Relaxed structures from a DFT study of the reaction SiCl2* → SiCl* + Cl* (decomposition of an adsorbed fragment; the group's Cl moves to a surface Ge atom that is two bonds from its site) bridging the two atoms of one dimer (Ge and Ge) on otherwise clean Si(001)-2×1, with its top layer of Ge

They can include metastable forms and reference structures, such as a clean host or a free molecule. Learned potentials proposed many of the starting structures, and made any amorphous part.

A slab (Cl2Ge16H32Si97), relaxed in r2SCAN+rVV10 with the first 64 atoms held:
147
Lattice="15.3748 0 0 0 15.3748 0 0 0 25" pbc="T T F"
H 1.922 0.789 6
H 5.766 0.789 6
H 9.609 0.789 6
H 13.453 0.789 6
H 1.922 3.055 6
H 5.766 3.055 6
H 9.609 3.055 6
H 13.453 3.055 6
H 1.922 4.633 6
H 5.766 4.633 6
H 9.609 4.633 6
H 13.453 4.633 6
H 1.922 6.899 6
H 5.766 6.899 6
H 9.609 6.899 6
H 13.453 6.899 6
H 1.922 8.476 6
H 5.766 8.476 6
H 9.609 8.476 6
H 13.453 8.476 6
H 1.922 10.742 6
H 5.766 10.742 6
H 9.609 10.742 6
H 13.453 10.742 6
H 1.922 12.32 6
H 5.766 12.32 6
H 9.609 12.32 6
H 13.453 12.32 6
H 1.922 14.586 6
H 5.766 14.586 6
H 9.609 14.586 6
H 13.453 14.586 6
Si 1.922 1.922 6.968
Si 5.766 1.922 6.968
Si 9.609 1.922 6.968
Si 13.453 1.922 6.968
Si 1.922 5.766 6.968
Si 5.766 5.766 6.968
Si 9.609 5.766 6.968
Si 13.453 5.766 6.968
Si 1.922 9.609 6.968
Si 5.766 9.609 6.968
Si 9.609 9.609 6.968
Si 13.453 9.609 6.968
Si 1.922 13.453 6.968
Si 5.766 13.453 6.968
Si 9.609 13.453 6.968
Si 13.453 13.453 6.968
Si 0 1.922 8.327
Si 3.844 1.922 8.327
Si 7.687 1.922 8.327
Si 11.531 1.922 8.327
Si 0 5.766 8.327
Si 3.844 5.766 8.327
Si 7.687 5.766 8.327
Si 11.531 5.766 8.327
Si 0 9.609 8.327
Si 3.844 9.609 8.327
Si 7.687 9.609 8.327
Si 11.531 9.609 8.327
Si 0 13.453 8.327
Si 3.844 13.453 8.327
Si 7.687 13.453 8.327
Si 11.531 13.453 8.327
Si 7.676 0.003 9.683
Si 11.581 -0.001 9.688
Si 15.358 -0.001 9.688
Si 3.858 3.841 9.679
Si 7.647 3.848 9.694
Si 11.544 3.85 9.691
Si 15.333 3.84 9.678
Si 3.89 7.686 9.683
Si 7.667 7.684 9.678
Si 11.572 7.686 9.685
Si 15.361 7.686 9.681
Si 3.854 11.533 9.682
Si 7.639 11.532 9.685
Si 11.545 11.533 9.684
Si 15.328 11.534 9.679
Si 3.893 15.372 9.685
Si 9.629 -0.001 10.965
Si 1.904 3.838 10.962
Si 9.594 3.861 10.998
Si 1.942 7.689 10.965
Si 9.616 7.702 10.963
Si 1.897 11.532 10.966
Si 9.589 11.56 10.967
Si 1.944 15.369 10.966
Si 5.741 3.826 11.112
Si 13.44 3.821 11.106
Si 5.786 7.684 11.115
Si 13.473 7.687 11.111
Si 5.737 11.537 11.11
Si 13.437 11.546 11.108
Si 5.791 15.36 11.116
Si 13.475 15.363 11.128
Si 1.923 1.918 12.3
Si 9.62 1.925 12.307
Si 1.926 5.762 12.293
Si 9.596 5.819 12.345
Si 1.921 9.61 12.305
Si 9.591 9.62 12.274
Si 1.92 13.45 12.309
Si 9.627 13.47 12.321
Si 5.759 1.904 12.509
Si 13.456 1.912 12.522
Si 5.744 5.747 12.497
Si 13.502 5.747 12.481
Si 5.761 9.616 12.494
Si 13.478 9.618 12.486
Si 5.78 13.446 12.524
Si 13.436 13.448 12.536
Si 11.455 9.674 13.694
Si 7.762 9.765 13.746
Si 11.469 1.735 13.813
Si 3.771 1.78 13.795
Si 0.079 2.041 13.794
Si 7.762 1.962 13.773
Si 0.093 5.624 13.796
Si 7.722 5.615 13.795
Si 11.517 5.738 13.758
Si 3.764 5.889 13.788
Si 3.777 9.484 13.786
Si 0.073 9.745 13.801
Si 0.065 13.313 13.8
Si 7.77 13.283 13.816
Si 11.434 13.533 13.806
Si 3.778 13.575 13.791
Ge 2.916 3.833 14.602
Ge 10.555 3.751 14.622
Ge 0.934 7.69 14.598
Ge 2.908 11.53 14.604
Ge 8.66 15.313 14.62
Ge 0.936 15.36 14.605
Ge 8.196 7.705 14.81
Ge 10.972 7.722 14.944
Ge 10.746 11.561 14.974
Ge 8.181 3.789 15.333
Ge 0.536 3.831 15.413
Ge 3.321 7.688 15.398
Ge 0.524 11.53 15.425
Ge 8.221 11.487 15.415
Ge 11.039 15.327 15.427
Ge 3.319 15.364 15.408
Si 9.525 7.77 16.803
Cl 11.81 11.43 16.906
Cl 9.528 5.872 17.677

A slab (Cl2Ge16H32Si97), relaxed in r2SCAN+rVV10 with the first 64 atoms held:
147
Lattice="15.3748 0 0 0 15.3748 0 0 0 25" pbc="T T F"
H 1.922 0.789 6
H 5.766 0.789 6
H 9.609 0.789 6
H 13.453 0.789 6
H 1.922 3.055 6
H 5.766 3.055 6
H 9.609 3.055 6
H 13.453 3.055 6
H 1.922 4.633 6
H 5.766 4.633 6
H 9.609 4.633 6
H 13.453 4.633 6
H 1.922 6.899 6
H 5.766 6.899 6
H 9.609 6.899 6
H 13.453 6.899 6
H 1.922 8.476 6
H 5.766 8.476 6
H 9.609 8.476 6
H 13.453 8.476 6
H 1.922 10.742 6
H 5.766 10.742 6
H 9.609 10.742 6
H 13.453 10.742 6
H 1.922 12.32 6
H 5.766 12.32 6
H 9.609 12.32 6
H 13.453 12.32 6
H 1.922 14.586 6
H 5.766 14.586 6
H 9.609 14.586 6
H 13.453 14.586 6
Si 1.922 1.922 6.968
Si 5.766 1.922 6.968
Si 9.609 1.922 6.968
Si 13.453 1.922 6.968
Si 1.922 5.766 6.968
Si 5.766 5.766 6.968
Si 9.609 5.766 6.968
Si 13.453 5.766 6.968
Si 1.922 9.609 6.968
Si 5.766 9.609 6.968
Si 9.609 9.609 6.968
Si 13.453 9.609 6.968
Si 1.922 13.453 6.968
Si 5.766 13.453 6.968
Si 9.609 13.453 6.968
Si 13.453 13.453 6.968
Si 0 1.922 8.327
Si 3.844 1.922 8.327
Si 7.687 1.922 8.327
Si 11.531 1.922 8.327
Si 0 5.766 8.327
Si 3.844 5.766 8.327
Si 7.687 5.766 8.327
Si 11.531 5.766 8.327
Si 0 9.609 8.327
Si 3.844 9.609 8.327
Si 7.687 9.609 8.327
Si 11.531 9.609 8.327
Si 0 13.453 8.327
Si 3.844 13.453 8.327
Si 7.687 13.453 8.327
Si 11.531 13.453 8.327
Si 3.889 -0.001 9.681
Si 7.674 0.002 9.681
Si 11.58 0 9.686
Si 15.359 0.001 9.685
Si 3.861 3.842 9.684
Si 7.645 3.845 9.69
Si 11.546 3.845 9.684
Si 15.33 3.842 9.681
Si 3.891 7.685 9.684
Si 7.671 7.685 9.683
Si 11.567 7.687 9.691
Si 15.359 7.685 9.684
Si 3.857 11.532 9.683
Si 7.643 11.533 9.684
Si 11.546 11.533 9.682
Si 15.329 11.534 9.68
Si 1.942 -0.001 10.965
Si 9.627 0.004 10.964
Si 1.902 3.842 10.963
Si 9.597 3.855 10.977
Si 1.942 7.687 10.965
Si 9.615 7.691 10.981
Si 1.9 11.532 10.965
Si 9.591 11.543 10.967
Si 13.476 0.002 11.122
Si 5.745 3.837 11.119
Si 13.435 3.833 11.11
Si 5.787 7.675 11.117
Si 13.471 7.683 11.114
Si 5.745 11.53 11.113
Si 13.436 11.545 11.109
Si 5.785 15.372 11.108
Si 1.921 1.921 12.301
Si 9.616 1.926 12.304
Si 1.926 5.764 12.299
Si 9.585 5.782 12.33
Si 1.921 9.609 12.302
Si 9.605 9.622 12.297
Si 1.92 13.453 12.304
Si 9.641 13.46 12.301
Si 5.761 1.909 12.509
Si 13.449 1.924 12.523
Si 5.769 5.752 12.519
Si 13.476 5.751 12.502
Si 5.749 9.606 12.498
Si 13.481 9.615 12.488
Si 5.753 13.453 12.505
Si 13.451 13.461 12.521
Si 11.47 9.62 13.715
Si 3.77 1.788 13.793
Si 11.456 1.785 13.812
Si 0.074 2.048 13.794
Si 7.757 2.019 13.78
Si 0.083 5.628 13.796
Si 7.758 5.622 13.81
Si 11.478 5.77 13.774
Si 3.773 5.892 13.79
Si 3.769 9.478 13.791
Si 7.751 9.626 13.755
Si 0.077 9.741 13.798
Si 0.071 13.32 13.796
Si 7.758 13.386 13.767
Si 3.768 13.582 13.795
Si 11.452 13.587 13.786
Ge 8.678 0.013 14.622
Ge 2.912 3.84 14.602
Ge 0.934 7.686 14.602
Ge 2.908 11.53 14.601
Ge 0.934 15.37 14.605
Ge 10.531 3.79 14.664
Ge 10.899 11.576 14.933
Ge 8.242 7.652 14.95
Ge 10.96 7.72 15.03
Ge 8.388 11.5 15.101
Ge 3.317 -0.001 15.41
Ge 0.531 3.837 15.412
Ge 8.141 3.807 15.402
Ge 3.32 7.684 15.406
Ge 0.524 11.531 15.418
Ge 11.055 15.362 15.426
Cl 11.785 11.506 16.935
Si 9.565 7.878 16.966
Cl 9.662 5.938 17.782
